Relaxed surfaces of Sm4RhSn4 (C2/m)

Miller indices refer to the conventional cell with roughly a = 11.4 Å, b = 4.6 Å, c = 19.4 Å, beta = 105.0°. A slab's termination, or an adsorbate's site, needn't be the most stable one. Unless it was free, the lattice is the bulk crystal's, which may come from another functional.

A (20-1) slab (4 Rh, 16 Sm and 16 Sn atoms), relaxed in r2SCAN:
36
Lattice="4.5636 0 0 2.2818 18.5856 0 0 0 24.9768" pbc="T T F"
Sm 2.282 15.347 8.036
Sm 2.282 10.926 8.149
Sm 4.564 1.159 8.196
Sn 4.564 17.552 8.337
Sm 4.564 5.715 8.448
Sn 4.564 8.815 8.425
Sn 4.564 13.142 8.504
Sn 2.282 3.312 8.656
Rh 2.282 7.712 9.259
Rh 4.564 10.991 10.251
Sn 4.564 15.319 10.51
Sn 2.282 1.052 10.707
Sn 2.282 5.441 10.729
Sm 2.282 13.046 10.968
Sn 2.282 9.808 11.112
Sm 2.282 17.464 11.111
Sm 4.564 3.182 11.3
Sm 4.564 7.516 11.583
Sm 4.564 10.855 13.394
Sm 4.564 15.188 13.677
Sm 2.282 0.907 13.866
Sn 2.282 8.563 13.865
Sm 2.282 5.324 14.008
Sn 2.282 12.93 14.248
Sn 2.282 17.318 14.27
Sn 4.564 3.052 14.466
Rh 4.564 7.379 14.726
Rh 2.282 10.659 15.718
Sn 2.282 15.059 16.321
Sn 4.564 5.229 16.473
Sm 4.564 12.656 16.528
Sn 4.564 0.819 16.64
Sn 4.564 9.556 16.552
Sm 2.282 7.445 16.828
Sm 4.564 17.212 16.781
Sm 2.282 3.023 16.94

A (001) slab (2 Rh, 8 Sm and 8 Sn atoms), relaxed in r2SCAN with the first 9 atoms held:
18
Lattice="4.5636 0 0 2.2818 5.6851 0 0 0 31.7686" pbc="T T F"
Sn 4.564 4.707 11.973
Sm 2.282 2.334 13.136
Rh 2.282 5.487 13.088
Sm 4.564 4.851 15.147
Sn 4.564 1.545 15.204
Sm 2.282 2.213 17.468
Sn 2.282 5.36 17.468
Sn 4.564 1.751 19.644
Sm 4.564 4.857 19.679
Sn 4.564 4.818 7.751
Sm 4.564 1.444 7.853
Rh 2.282 0.925 9.832
Sm 2.282 3.975 9.78
Sn 4.564 1.62 10.998
Sm 2.282 2.211 21.89
Sn 2.282 5.361 21.884
Sm 4.564 4.808 24
Sn 4.564 1.445 24.181

A (10-1) slab (4 Rh, 16 Sm and 16 Sn atoms), relaxed in r2SCAN:
36
Lattice="4.5636 0 0 0 19.6402 0 0 0 26.0391" pbc="T T F"
Sn 0 12.575 7.888
Sm 2.282 14.891 7.885
Sn 0 16.984 8.792
Sn 2.282 8.877 9.079
Sm 0 6.797 9.242
Rh 0 10.204 9.238
Sm 2.282 19.177 9.186
Sm 2.282 11.924 10.121
Sn 0 1.532 10.168
Sn 0 14.308 10.262
Sm 2.282 3.935 10.634
Sm 2.282 16.234 11.447
Sn 0 18.443 11.586
Sn 2.282 7.022 11.655
Rh 0 5.613 11.848
Sm 0 9.306 11.86
Sm 2.282 0.701 12.702
Sn 0 3.024 12.731
Sn 2.282 11.069 13.308
Sm 0 13.392 13.337
Sm 2.282 4.787 14.179
Rh 2.282 8.48 14.191
Sn 0 7.071 14.384
Sn 2.282 15.291 14.453
Sm 0 17.5 14.592
Sm 0 10.158 15.405
Sn 2.282 19.425 15.777
Sm 0 2.169 15.918
Sn 2.282 12.561 15.871
Rh 2.282 3.889 16.801
Sm 2.282 7.296 16.797
Sm 0 14.556 16.854
Sn 0 5.216 16.96
Sn 2.282 16.749 17.247
Sn 2.282 1.518 18.151
Sm 0 18.842 18.154

A (100) slab (4 Rh, 16 Sm and 16 Sn atoms), relaxed in r2SCAN with the first 14 atoms held:
36
Lattice="4.5636 0 0 0 19.229 0 0 0 26.6937" pbc="T T F"
Sm 2.282 0.832 11.332
Sn 0 17.795 11.419
Sm 0 7.962 12.129
Rh 2.282 10.116 12.209
Rh 0 13.532 12.43
Sm 2.282 15.686 12.511
Sn 2.282 5.853 13.221
Sm 0 3.587 13.308
Sn 2.282 12.657 13.473
Sn 2.282 1.603 14.341
Sn 2.282 8.524 14.441
Sm 0 18.611 14.458
Sm 0 10.726 14.667
Sm 0 14.395 15.464
Sn 0 4.437 7.739
Sm 2.282 2.207 7.828
Sn 0 0.127 8.675
Sn 0 7.045 9.024
Sm 2.282 17.143 9.045
Sm 2.282 9.161 9.509
Sm 2.282 5.099 10.126
Sn 0 15.154 10.127
Sn 0 2.816 10.232
Sm 2.282 12.98 10.324
Sn 0 10.961 11.056
Sm 0 6.575 15.651
Sn 2.282 16.63 15.676
Sn 2.282 4.342 15.991
Sn 2.282 12.465 16.672
Sm 0 2.25 16.786
Sn 2.282 0.03 17.035
Rh 0 11.294 17.421
Sm 2.282 9.586 17.678
Rh 2.282 14.928 17.772
Sm 0 16.88 18.012
Sn 0 13.697 18.726
